Relaxed structures: I41/amd Mg2NF(001) on P63/mmc WSe2(0001)

5 cells of Mg2NF(001) on 9 of WSe2(0001), with [110] along [1-100]; the film is strained by +1.0% and −2.8% in the plane and +0.9% along its normal. The learned potential PET-MAD placed the film on the substrate, for up to three pairs of terminations. DFT then relaxed up to 6 Å on each side of the interface, with the rest of the substrate held and the rest of the film rigid, and the same atoms of each slab alone.

The interface (40 F, 80 Mg, 40 N, 72 Se and 36 W atoms), relaxed in r2SCAN+rVV10:
268
Lattice="0 5.7146 0 -14.8469 -2.8573 0 0 0 57.6" pbc="T T F"
Se -13.191 -1.912 6.73
Se -14.841 0.946 6.73
Se -11.541 0.946 6.73
Se -8.242 0.946 6.73
Se -4.942 0.946 6.73
Se -1.643 0.946 6.73
Se -9.892 3.803 6.73
Se -6.592 3.803 6.73
Se -3.293 3.803 6.73
W -14.843 -0.959 8.393
W -11.544 -0.959 8.393
W -8.245 -0.959 8.393
W -13.194 1.898 8.393
W -9.894 1.898 8.393
W -6.595 1.898 8.393
W -3.296 1.898 8.393
W -4.945 4.755 8.393
W -1.646 4.755 8.393
Se -13.193 -1.912 10.054
Se -14.843 0.945 10.054
Se -11.544 0.945 10.054
Se -8.245 0.945 10.054
Se -4.945 0.945 10.054
Se -1.646 0.945 10.054
Se -9.894 3.803 10.054
Se -6.595 3.802 10.054
Se -3.296 3.803 10.054
Se -11.548 -0.952 13.37
Se -8.248 -0.952 13.37
Se -4.949 -0.952 13.37
Se -13.197 1.905 13.37
Se -9.898 1.905 13.37
Se -6.599 1.905 13.37
Se -3.299 1.905 13.37
Se 0 1.905 13.37
Se -1.65 4.762 13.37
W -13.197 -1.905 15.036
W -9.898 -1.905 15.036
W -11.548 0.952 15.036
W -8.248 0.952 15.036
W -4.949 0.952 15.036
W -1.65 0.952 15.036
W -6.599 3.81 15.036
W -3.299 3.81 15.036
W 0 3.81 15.036
Se -11.548 -0.952 16.702
Se -8.248 -0.952 16.702
Se -4.949 -0.952 16.702
Se -13.197 1.905 16.702
Se -9.898 1.905 16.702
Se -6.599 1.905 16.702
Se -3.299 1.905 16.702
Se 0 1.905 16.702
Se -1.65 4.762 16.702
Se -13.197 -1.905 19.912
Se -9.898 -1.905 19.912
Se -11.548 0.952 19.912
Se -8.248 0.952 19.912
Se -4.949 0.952 19.912
Se -1.65 0.952 19.912
Se -6.599 3.81 19.912
Se -3.299 3.81 19.912
Se 0 3.81 19.912
W -11.548 -0.952 21.578
W -8.248 -0.952 21.578
W -4.949 -0.952 21.578
W -13.197 1.905 21.578
W -9.898 1.905 21.578
W -6.599 1.905 21.578
W -3.299 1.905 21.578
W 0 1.905 21.578
W -1.65 4.762 21.578
Se -13.197 -1.905 23.244
Se -9.898 -1.905 23.244
Se -11.548 0.952 23.244
Se -8.248 0.952 23.244
Se -4.949 0.952 23.244
Se -1.65 0.952 23.244
Se -6.599 3.81 23.244
Se -3.299 3.81 23.244
Se 0 3.81 23.244
Se -13.198 -0.017 26.48
Se -9.898 -0.016 26.475
Se -6.598 -0.02 26.477
Se -3.298 -0.016 26.482
Se -14.845 2.839 26.47
Se -11.545 2.844 26.483
Se -8.246 2.842 26.469
Se -4.949 2.845 26.486
Se -1.651 2.843 26.47
W -11.544 -0.963 28.143
W -8.251 -0.974 28.138
W -13.202 1.889 28.14
W -9.885 1.889 28.137
W -6.609 1.884 28.139
W -3.289 1.893 28.14
W -0.01 1.883 28.135
W -1.64 4.744 28.138
W -4.95 4.751 28.148
Se -13.212 -0.016 29.799
Se -9.896 -0.013 29.808
Se -6.607 -0.011 29.81
Se -3.287 -0.013 29.805
Se -14.84 2.846 29.812
Se -11.54 2.839 29.795
Se -8.243 2.841 29.817
Se -4.954 2.837 29.795
Se -1.648 2.841 29.814
Mg -13.942 -0.058 32.617
Mg -8.006 -0.057 32.63
Mg -2.081 -0.056 32.622
Mg -10.987 2.8 32.617
Mg -5.041 2.8 32.624
F -12.466 -1.486 32.819
F -9.495 1.375 32.8
F -3.558 1.376 32.82
F -6.527 4.225 32.812
F -0.589 4.227 32.788
N -9.495 -1.485 32.986
N -12.464 1.371 32.996
N -6.526 1.37 32.997
N -0.589 1.37 32.985
N -3.557 4.229 32.995
Mg -10.979 -0.055 33.286
Mg -5.042 -0.058 33.293
Mg -13.952 2.796 33.282
Mg -8.011 2.798 33.277
Mg -2.071 2.802 33.278
Mg -9.496 -1.489 35.101
Mg -12.465 1.37 35.103
Mg -6.527 1.372 35.105
Mg -0.588 1.37 35.1
Mg -3.556 4.225 35.105
F -13.949 -0.06 35.506
N -10.979 -0.059 35.48
F -8.011 -0.059 35.502
N -5.042 -0.059 35.482
F -2.072 -0.059 35.505
N -13.952 2.799 35.48
F -10.981 2.799 35.508
N -8.012 2.799 35.481
F -5.041 2.798 35.51
N -2.071 2.799 35.48
Mg -12.465 -1.488 35.87
Mg -9.496 1.37 35.872
Mg -3.556 1.369 35.871
Mg -6.527 4.227 35.871
Mg -0.587 4.227 35.872
Mg -10.98 -0.058 37.627
Mg -5.042 -0.058 37.627
Mg -13.95 2.799 37.627
Mg -8.011 2.799 37.627
Mg -2.072 2.799 37.627
N -12.465 -1.488 38.009
F -9.495 -1.488 38.007
F -12.464 1.37 38.007
N -9.495 1.37 38.009
F -6.526 1.37 38.007
N -3.557 1.37 38.009
F -0.587 1.37 38.007
N -6.526 4.227 38.009
F -3.556 4.227 38.007
N -0.587 4.227 38.009
Mg -13.95 -0.059 38.391
Mg -8.011 -0.059 38.391
Mg -2.072 -0.059 38.391
Mg -10.98 2.798 38.391
Mg -5.042 2.798 38.391
Mg -12.466 -1.488 40.145
Mg -9.497 1.369 40.145
Mg -3.558 1.369 40.145
Mg -6.528 4.227 40.145
Mg -0.589 4.227 40.145
N -13.95 -0.058 40.527
F -10.98 -0.061 40.527
N -8.011 -0.058 40.527
F -5.041 -0.061 40.527
N -2.072 -0.058 40.527
F -13.949 2.796 40.527
N -10.98 2.799 40.527
F -8.01 2.796 40.527
N -5.041 2.799 40.527
F -2.071 2.796 40.527
Mg -9.495 -1.488 40.909
Mg -12.464 1.37 40.909
Mg -6.526 1.37 40.909
Mg -0.587 1.369 40.909
Mg -3.556 4.227 40.909
Mg -13.95 -0.058 42.663
Mg -8.011 -0.058 42.663
Mg -2.072 -0.058 42.663
Mg -10.98 2.799 42.663
Mg -5.042 2.799 42.663
F -12.464 -1.487 43.043
N -9.495 -1.488 43.045
N -12.465 1.37 43.045
F -9.495 1.37 43.043
N -6.526 1.37 43.045
F -3.556 1.37 43.043
N -0.587 1.37 43.045
F -6.526 4.227 43.043
N -3.557 4.227 43.045
F -0.587 4.227 43.043
Mg -10.98 -0.059 43.427
Mg -5.042 -0.059 43.427
Mg -13.95 2.798 43.427
Mg -8.011 2.798 43.427
Mg -2.072 2.798 43.427
Mg -9.497 -1.488 45.181
Mg -12.466 1.369 45.181
Mg -6.528 1.369 45.181
Mg -0.589 1.369 45.181
Mg -3.558 4.227 45.181
F -13.949 -0.061 45.563
N -10.98 -0.058 45.563
F -8.01 -0.061 45.563
N -5.041 -0.058 45.563
F -2.071 -0.061 45.563
N -13.95 2.799 45.563
F -10.98 2.797 45.563
N -8.011 2.799 45.563
F -5.041 2.797 45.563
N -2.072 2.799 45.563
Mg -12.464 -1.488 45.945
Mg -9.495 1.37 45.945
Mg -3.556 1.369 45.945
Mg -6.526 4.227 45.945
Mg -0.587 4.227 45.945
Mg -10.981 -0.058 47.68
Mg -5.043 -0.058 47.68
Mg -13.951 2.799 47.68
Mg -8.012 2.799 47.68
Mg -2.073 2.799 47.68
F -9.495 -1.488 48.012
F -12.465 1.369 48.012
F -6.526 1.369 48.012
F -0.587 1.369 48.012
F -3.557 4.226 48.012
N -12.466 -1.488 48.088
N -9.496 1.369 48.088
N -3.558 1.369 48.088
N -6.527 4.227 48.088
N -0.588 4.227 48.088
Mg -13.951 -0.059 48.472
Mg -8.012 -0.059 48.472
Mg -2.073 -0.059 48.472
Mg -10.981 2.798 48.472
Mg -5.042 2.798 48.472
Mg -12.467 -1.488 50.309
Mg -9.498 1.369 50.309
Mg -3.559 1.369 50.309
Mg -6.528 4.226 50.309
Mg -0.59 4.226 50.309
N -13.95 -0.059 50.57
N -8.011 -0.059 50.57
N -2.073 -0.059 50.57
N -10.981 2.799 50.57
N -5.042 2.799 50.57
Mg -9.498 -1.487 50.947
F -10.981 -0.06 50.92
F -5.042 -0.06 50.92
Mg -12.467 1.37 50.947
Mg -6.528 1.371 50.947
Mg -0.589 1.371 50.947
F -13.95 2.797 50.92
F -8.011 2.797 50.92
F -2.072 2.797 50.92
Mg -3.559 4.228 50.947

The strained slab of I41/amd Mg2NF(001) alone (40 F, 80 Mg and 40 N atoms), relaxed in r2SCAN+rVV10:
160
Lattice="0 5.7146 0 -14.8469 -2.8573 0 0 0 32" pbc="T T F"
Mg -13.949 -0.067 6.844
Mg -8.01 -0.067 6.843
Mg -2.071 -0.067 6.843
Mg -10.979 2.79 6.844
Mg -5.041 2.79 6.843
F -12.464 -1.497 6.886
F -9.495 1.361 6.886
F -3.556 1.361 6.886
F -6.525 4.218 6.886
F -0.586 4.218 6.886
N -9.495 -1.496 7.202
N -12.464 1.362 7.202
N -6.525 1.362 7.202
N -0.587 1.361 7.202
N -3.556 4.219 7.202
Mg -10.98 -0.068 7.48
Mg -5.041 -0.068 7.48
Mg -13.949 2.79 7.48
Mg -8.01 2.79 7.48
Mg -2.072 2.79 7.48
Mg -9.495 -1.496 9.312
Mg -12.464 1.361 9.312
Mg -6.525 1.361 9.312
Mg -0.586 1.361 9.312
Mg -3.556 4.219 9.312
F -13.949 -0.067 9.738
N -10.979 -0.067 9.686
F -8.01 -0.067 9.738
N -5.04 -0.067 9.686
F -2.071 -0.067 9.737
N -13.948 2.79 9.686
F -10.979 2.79 9.738
N -8.01 2.79 9.686
F -5.04 2.79 9.738
N -2.071 2.79 9.686
Mg -12.464 -1.496 10.098
Mg -9.494 1.362 10.098
Mg -3.556 1.362 10.098
Mg -6.525 4.219 10.098
Mg -0.586 4.219 10.098
Mg -10.979 -0.067 11.842
Mg -5.04 -0.067 11.842
Mg -13.949 2.791 11.842
Mg -8.01 2.791 11.842
Mg -2.071 2.791 11.842
N -12.463 -1.496 12.224
F -9.494 -1.496 12.222
F -12.463 1.361 12.222
N -9.494 1.361 12.224
F -6.524 1.361 12.222
N -3.555 1.361 12.224
F -0.586 1.361 12.222
N -6.525 4.218 12.224
F -3.555 4.219 12.222
N -0.586 4.218 12.224
Mg -13.949 -0.068 12.606
Mg -8.01 -0.068 12.606
Mg -2.071 -0.068 12.606
Mg -10.979 2.79 12.606
Mg -5.04 2.79 12.606
Mg -12.465 -1.496 14.359
Mg -9.496 1.361 14.359
Mg -3.557 1.361 14.359
Mg -6.526 4.218 14.359
Mg -0.588 4.218 14.359
N -13.948 -0.067 14.742
F -10.978 -0.069 14.742
N -8.009 -0.067 14.742
F -5.039 -0.069 14.742
N -2.071 -0.067 14.742
F -13.947 2.788 14.742
N -10.979 2.791 14.742
F -8.009 2.788 14.742
N -5.04 2.791 14.742
F -2.07 2.788 14.742
Mg -9.494 -1.496 15.124
Mg -12.463 1.361 15.124
Mg -6.524 1.361 15.124
Mg -0.585 1.361 15.124
Mg -3.555 4.218 15.124
Mg -13.949 -0.067 16.878
Mg -8.01 -0.067 16.878
Mg -2.071 -0.067 16.878
Mg -10.979 2.791 16.878
Mg -5.04 2.791 16.878
F -12.463 -1.496 17.258
N -9.494 -1.496 17.26
N -12.463 1.361 17.26
F -9.494 1.361 17.258
N -6.525 1.361 17.26
F -3.555 1.361 17.258
N -0.586 1.361 17.26
F -6.524 4.219 17.258
N -3.555 4.218 17.26
F -0.586 4.219 17.258
Mg -10.979 -0.068 17.642
Mg -5.04 -0.068 17.642
Mg -13.949 2.79 17.642
Mg -8.01 2.79 17.642
Mg -2.071 2.79 17.642
Mg -9.496 -1.496 19.395
Mg -12.465 1.361 19.395
Mg -6.526 1.361 19.395
Mg -0.588 1.361 19.395
Mg -3.557 4.218 19.395
F -13.947 -0.069 19.778
N -10.979 -0.067 19.778
F -8.009 -0.069 19.778
N -5.04 -0.067 19.778
F -2.07 -0.069 19.778
N -13.948 2.791 19.778
F -10.978 2.788 19.778
N -8.009 2.791 19.778
F -5.039 2.788 19.778
N -2.071 2.791 19.778
Mg -12.463 -1.496 20.16
Mg -9.494 1.361 20.16
Mg -3.555 1.361 20.16
Mg -6.524 4.218 20.16
Mg -0.585 4.218 20.16
Mg -10.98 -0.067 21.894
Mg -5.041 -0.067 21.894
Mg -13.949 2.791 21.894
Mg -8.011 2.791 21.894
Mg -2.072 2.79 21.894
F -9.494 -1.497 22.226
F -12.463 1.361 22.226
F -6.525 1.361 22.226
F -0.586 1.361 22.226
F -3.555 4.218 22.226
N -12.464 -1.496 22.303
N -9.495 1.361 22.303
N -3.556 1.361 22.303
N -6.526 4.218 22.303
N -0.587 4.218 22.303
Mg -13.949 -0.067 22.687
Mg -8.01 -0.067 22.687
Mg -2.072 -0.067 22.687
Mg -10.98 2.79 22.687
Mg -5.041 2.79 22.687
Mg -12.466 -1.497 24.524
Mg -9.496 1.361 24.524
Mg -3.558 1.361 24.524
Mg -6.527 4.218 24.524
Mg -0.588 4.218 24.524
N -13.949 -0.067 24.785
N -8.01 -0.067 24.785
N -2.071 -0.067 24.785
N -10.979 2.79 24.785
N -5.041 2.79 24.785
F -10.979 -0.069 25.134
F -5.04 -0.069 25.134
F -13.949 2.789 25.134
F -8.01 2.789 25.134
F -2.071 2.789 25.134
Mg -9.496 -1.495 25.162
Mg -12.466 1.362 25.162
Mg -6.527 1.362 25.162
Mg -0.588 1.362 25.162
Mg -3.557 4.219 25.162
